Relaxed structures: Fd-3m LaPt2(111) on Fm-3m Ag(111)

1 cell of LaPt2(111) on 4 of Ag(111), with [01-1] along [10-1]; the film is strained by +4.7% and +4.7% in the plane and −3.8% along its normal. The learned potential PET-MAD placed the film on the substrate, for up to three pairs of terminations. DFT then relaxed up to 6 Å on each side of the interface, with the rest of the substrate held and the rest of the film rigid, and the same atoms of each slab alone.

The strained slab of Fd-3m LaPt2(111) alone (6 La and 12 Pt atoms), relaxed in r2SCAN+rVV10:
18
Lattice="5.7737 0 0 -2.8869 5.0002 0 0 0 25.6" pbc="T T F"
La 1.474 2.736 7.254
Pt 4.35 0.682 7.674
La -1.398 4.429 8.398
Pt 0.014 1.82 9.779
Pt 2.92 1.826 9.781
Pt 1.468 4.268 9.988
La -1.417 4.197 11.653
Pt 1.463 2.477 12.034
La 4.354 0.85 12.511
Pt 1.471 0.857 14.191
Pt 2.912 3.348 14.183
Pt 0.019 3.35 14.19
La 4.345 0.847 15.837
Pt -1.422 4.183 16.3
La 1.455 2.517 17.547
Pt 5.736 0.046 18.346
Pt 4.344 2.46 18.348
Pt 2.949 0.049 18.353

The interface (20 Ag, 6 La and 12 Pt atoms), relaxed in r2SCAN+rVV10:
38
Lattice="5.7737 0 0 -2.8869 5.0002 0 0 0 38.4" pbc="T T F"
Ag 0.001 1.666 7.286
Ag 2.888 1.666 7.286
Ag -1.442 4.166 7.286
Ag 1.445 4.166 7.286
Ag 1.445 2.496 9.645
Ag 4.332 2.496 9.645
Ag 0.001 4.996 9.645
Ag 2.888 4.996 9.645
Ag 1.443 0.833 11.995
Ag 4.33 0.833 11.995
Ag 0 3.334 11.995
Ag 2.887 3.334 11.995
Ag 0.008 1.64 14.345
Ag 2.891 1.662 14.334
Ag -1.451 4.17 14.338
Ag 1.469 4.17 14.345
Ag -1.435 2.493 16.647
Ag 0.009 4.99 16.648
Ag 1.436 2.501 16.66
Ag -2.878 4.991 17.072
Pt -0.017 3.338 18.864
La 2.894 1.659 19.322
Pt -0.004 1.655 21.003
Pt -1.457 4.176 21.004
Pt 1.45 4.167 21.001
La 2.886 1.665 22.654
Pt 2.881 4.995 23.139
La -0.008 3.327 23.558
Pt 1.458 0.816 25.291
Pt 4.339 0.818 25.298
Pt 2.904 3.325 25.299
La 0.024 3.324 26.946
Pt 2.889 1.657 27.467
La -2.864 4.999 27.893
Pt 4.381 2.314 29.645
Pt 1.401 2.585 29.59
Pt -0.284 4.913 29.573
La 2.105 4.916 31.096

The strained slab of Fd-3m LaPt2(111) alone (6 La and 12 Pt atoms), relaxed in r2SCAN+rVV10:
18
Lattice="5.7737 0 0 -2.8869 5.0002 0 0 0 25.6" pbc="T T F"
Pt 0.071 3.3 6.709
La 2.405 1.957 6.992
Pt -1.479 4.171 8.816
Pt -0.067 1.687 8.883
Pt 1.383 4.229 8.883
La 2.854 1.683 10.404
Pt 2.88 4.996 10.962
La -0.029 3.341 11.427
Pt 1.447 0.823 13.102
Pt 4.329 0.825 13.109
Pt 2.894 3.332 13.11
La 0.013 3.331 14.757
Pt 2.879 1.664 15.278
La 0.012 0.006 15.704
Pt 1.39 2.592 17.401
Pt -0.295 4.92 17.384
Pt 4.371 2.321 17.456
La 2.094 4.923 18.907

The interface (20 Ag, 6 La and 12 Pt atoms), relaxed in r2SCAN+rVV10:
38
Lattice="5.7737 0 0 -2.8869 5.0002 0 0 0 38.4" pbc="T T F"
Ag 0.001 1.666 7.258
Ag 2.888 1.666 7.258
Ag -1.442 4.166 7.258
Ag 1.445 4.166 7.258
Ag 1.445 2.496 9.617
Ag 4.332 2.496 9.617
Ag 0.001 4.996 9.617
Ag 2.888 4.996 9.617
Ag 1.443 0.833 11.967
Ag 4.33 0.833 11.967
Ag 0 3.334 11.967
Ag 2.887 3.334 11.967
Ag 0.021 1.639 14.315
Ag 2.894 1.663 14.311
Ag -1.444 4.168 14.282
Ag 1.479 4.163 14.316
Ag -1.397 2.527 16.576
Ag 0.004 4.948 16.578
Ag 1.418 2.514 16.674
Ag -2.693 4.897 17.987
La 3.093 1.554 19.116
Pt 0.215 1.55 20.4
Pt 1.658 4.049 20.398
Pt -1.235 4.055 20.408
La 3.112 1.545 22.241
Pt 0.212 3.22 22.545
La -2.673 4.882 22.961
Pt -1.235 2.386 24.736
Pt 1.642 2.385 24.729
Pt 0.199 4.891 24.735
La -2.69 4.895 26.393
Pt 3.074 1.558 26.873
La 0.208 3.222 27.406
Pt 1.626 0.746 28.979
Pt 4.498 0.719 29.024
Pt 3.064 3.222 28.986
La -0.29 3.384 30.828
Pt -2.608 4.88 31.142

The strained slab of Fd-3m LaPt2(111) alone (6 La and 12 Pt atoms), relaxed in r2SCAN+rVV10:
18
Lattice="5.7737 0 0 -2.8869 5.0002 0 0 0 25.6" pbc="T T F"
La 3.178 1.544 6.797
Pt 0.16 1.516 8.156
Pt 1.766 3.98 8.184
Pt -1.163 4.161 8.165
La 3.123 1.54 9.952
Pt 0.222 3.195 10.299
La -2.663 4.875 10.783
Pt -1.216 2.37 12.494
Pt 1.661 2.368 12.486
Pt 0.217 4.874 12.493
La -2.672 4.879 14.151
Pt 3.093 1.542 14.631
La 0.227 3.206 15.164
Pt 1.644 0.73 16.737
Pt 3.083 3.206 16.744
Pt 4.517 0.703 16.782
La -0.272 3.368 18.585
Pt -2.59 4.864 18.899
